Relaxed structures: In0.1875Al0.1875Ga0.625P/Ge on Ge(110)

Each layer is strained to the substrate's lattice, and an alloy is one quasirandom cell.

Bulk In0.1875Al0.1875Ga0.625P, strained in its (110) plane (3 Al, 10 Ga, 3 In and 16 P atoms), relaxed in r2SCAN+rVV10:
32
Lattice="7.9903 0 0 0 11.3 0 0 0 7.7184" pbc="T T T"
P 2.097 4.25 0.876
Ga 4.01 5.658 0.945
Ga 4.013 11.255 0.938
In 7.978 11.251 0.944
P 5.892 4.164 0.969
In 7.971 5.646 0.955
P 2.096 9.814 0.965
P 5.897 9.79 0.955
P 4.092 1.309 2.901
In 2.03 2.795 2.927
Al 5.956 2.805 2.928
P 3.997 7.053 2.906
Al 2.029 8.461 2.925
Al 5.962 8.458 2.927
P 7.889 1.423 2.987
P -0.001 7.164 2.985
P 5.979 4.276 4.822
Ga 4.006 5.662 4.839
Ga 7.976 5.684 4.846
P 2.008 9.922 4.822
P 5.981 9.899 4.837
Ga 4.009 11.261 4.841
P 2.004 4.359 4.908
Ga 7.974 11.283 4.851
P 3.996 1.403 6.734
P 0.005 1.514 6.672
Ga 2.033 2.829 6.717
Ga 5.962 2.82 6.72
P 4.009 7.075 6.737
P 7.982 7.182 6.674
Ga 2.032 8.471 6.72
Ga 5.964 8.464 6.721

A superlattice of the two layers (6 Al, 20 Ga, 64 Ge, 6 In and 32 P atoms), relaxed in r2SCAN:
128
Lattice="7.9903 0 0 0 11.3 0 0 0 31.4173" pbc="T T T"
P 2.092 4.191 0.898
P 5.897 4.096 1.031
Ga 4.018 5.589 0.98
In 7.963 5.596 0.965
P 2.092 9.74 1.024
P 5.901 9.71 0.998
Ga 4.014 11.175 0.983
In 7.976 11.186 0.96
In 2.027 2.68 2.929
P 4.092 1.205 2.956
P 7.887 1.315 3.034
Al 5.957 2.685 2.963
P 3.995 6.947 2.961
P 0 7.055 3.037
Al 2.026 8.34 2.959
Al 5.964 8.335 2.954
P 5.977 4.172 4.843
P 2.006 9.818 4.842
P 2.003 4.248 4.916
Ga 4.004 5.554 4.881
Ga 7.976 5.575 4.888
P 5.98 9.795 4.853
Ga 4.007 11.155 4.885
Ga 7.973 11.177 4.893
P 0.003 1.407 6.714
Ga 2.03 2.724 6.733
Ga 5.962 2.714 6.738
P 7.981 7.073 6.716
Ga 2.029 8.366 6.739
Ga 5.964 8.358 6.738
P 3.994 1.3 6.77
P 4.007 6.971 6.771
P 2.094 4.145 8.611
P 5.89 4.06 8.698
Ga 4.007 5.55 8.689
In 7.969 5.542 8.72
P 2.093 9.711 8.695
P 5.896 9.687 8.687
Ga 4.01 11.149 8.685
In 7.976 11.15 8.711
P 4.092 1.203 10.646
Al 5.953 2.7 10.649
P 3.993 6.944 10.649
Al 2.029 8.353 10.645
In 2.034 2.692 10.664
Al 5.957 8.347 10.65
P 7.888 1.328 10.758
P 7.988 7.066 10.753
P 5.981 4.173 12.522
P 2.001 9.811 12.524
P 5.983 9.779 12.549
P 1.997 4.252 12.647
Ga 4.004 5.554 12.587
Ga 7.973 5.563 12.601
Ga 4.009 11.144 12.583
Ga 7.97 11.151 12.599
P 3.993 1.377 14.422
P 7.988 1.366 14.443
Ga 5.993 2.752 14.44
P 4 7.041 14.449
Ga 1.994 8.405 14.449
Ga 1.993 2.751 14.485
P 7.982 7.032 14.468
Ga 5.992 8.401 14.477
Ge 0 0.068 16.413
Ge 3.992 0.071 16.397
Ge 1.997 4.274 16.393
Ge 5.991 4.275 16.361
Ge 3.993 5.709 16.402
Ge 7.989 5.706 16.416
Ge 1.996 9.934 16.362
Ge 5.991 9.942 16.373
Ge 0.001 1.529 18.389
Ge 3.994 1.527 18.383
Ge 1.998 2.947 18.433
Ge 5.991 2.947 18.41
Ge 3.996 7.174 18.381
Ge 7.989 7.177 18.385
Ge 1.999 8.596 18.407
Ge 5.991 8.599 18.412
Ge 0 0.108 20.386
Ge 3.996 0.107 20.385
Ge 1.998 4.348 20.426
Ge 5.993 4.345 20.415
Ge 0 5.762 20.387
Ge 3.997 5.76 20.387
Ge 1.998 9.993 20.414
Ge 5.993 9.993 20.417
Ge 0.002 1.522 22.386
Ge 3.997 1.519 22.39
Ge 2.001 2.935 22.417
Ge 5.993 2.935 22.417
Ge 0 7.175 22.385
Ge 3.998 7.171 22.391
Ge 2 8.585 22.416
Ge 5.993 8.586 22.416
Ge 0.002 0.108 24.38
Ge 3.998 0.111 24.395
Ge 5.996 4.347 24.421
Ge 2 4.352 24.409
Ge 0.001 5.762 24.379
Ge 3.999 5.765 24.394
Ge 1.999 9.996 24.421
Ge 5.996 9.996 24.418
Ge 0.005 1.515 26.374
Ge 3.997 1.534 26.387
Ge 1.995 2.937 26.403
Ge 6.002 2.936 26.428
Ge 0.002 7.163 26.377
Ge 4 7.184 26.39
Ge 1.995 8.587 26.431
Ge 6.002 8.59 26.425
Ge 0.007 0.133 28.384
Ge 3.996 0.131 28.382
Ge 2.011 4.352 28.4
Ge 5.986 4.355 28.437
Ge 0.005 5.767 28.378
Ge 3.997 5.769 28.376
Ge 2.011 10.01 28.438
Ge 5.988 10.025 28.421
Ge 0.006 1.53 30.38
Ge 2.043 2.888 30.368
Ge 5.957 2.882 30.417
Ge 4.009 7.067 30.434
Ge 7.986 7.185 30.355
Ge 2.039 8.53 30.41
Ge 5.958 8.536 30.374
Ge 3.998 1.405 30.459
